Relaxed crystal structures

K2ScCrO4 (R-3m), relaxed in r2SCAN+U:
{"group": "R-3m", "cell": {"a": 3.14, "c": 36.087}, "sites": [["K", "6c", 0, 0, 0.252], ["Cr", "3a", 0, 0, 0], ["Sc", "3b", 0, 0, 0.5], ["O", "6c", 0, 0, 0.3607], ["O", "6c", 0, 0, 0.136]]}

K2ScCrO4 (P2/m), relaxed in r2SCAN+U:
{"group": "P2/m", "cell": {"a": 5.404, "b": 3.14, "c": 6.314, "beta": 106.78}, "sites": [["Cr", "1a", 0, 0, 0], ["Sc", "1e", 0.5, 0.5, 0], ["K", "1f", 0, 0.5, 0.5], ["K", "1g", 0.5, 0, 0.5], ["O", "2m", 0.2658, 0, 0.8229], ["O", "2n", 0.7851, 0.5, 0.8268]]}
